Relaxed surfaces of Hg2VNbO6 (P1)

Miller indices refer to the conventional cell with roughly a = 3.7 Å, b = 4.5 Å, c = 8.9 Å, alpha = 87.7°, beta = 77.2°, gamma = 89.6°. A slab's termination, or an adsorbate's site, needn't be the most stable one. Unless it was free, the lattice is the bulk crystal's, which may come from another functional.

A (01-1) slab (8 Hg, 4 Nb, 24 O and 4 V atoms), relaxed in r2SCAN+rVV10 with the first 17 atoms held:
40
Lattice="3.7405 0 0 -2.1287 10.1555 0 0 0 30.8433" pbc="T T F"
V -1.166 5.714 12.565
Hg 0.249 2.641 13.126
O 0.785 5.853 13.053
O -1.079 7.269 13.839
Hg 1.673 0.698 13.943
Nb 0.797 7.572 14.373
O 2.652 4.623 14.84
O 0.686 9.381 14.889
O 2.769 2.259 15.911
O 0.832 6.861 16.003
V 2.633 3.943 16.291
O 0.842 4.082 16.778
Hg 0.307 0.871 16.851
O -1.021 5.499 17.564
Hg -0.398 9.083 17.668
Nb 0.855 5.802 18.099
O 0.744 7.611 18.615
O -1.158 8.352 7.262
O -1.045 5.952 8.327
V -1.141 7.642 8.659
Hg 0.314 4.651 9.225
O 0.756 7.797 9.223
O -1.105 9.189 9.999
Hg 1.676 2.674 10.111
Nb 0.777 9.325 10.631
O 2.834 1.035 10.721
O -1.145 6.425 11.127
O 2.714 4.025 12.151
O 0.78 8.742 12.293
O 2.691 2.636 18.455
O 0.887 5.06 19.687
O 2.783 0.344 19.883
V 2.618 2.08 19.973
O 0.878 2.165 20.423
Hg -1.836 9.031 20.731
O 2.754 3.535 21.22
Hg -0.484 7.083 21.681
Nb 0.887 3.848 21.875
O 0.751 5.65 22.441
O 0.922 2.964 23.329
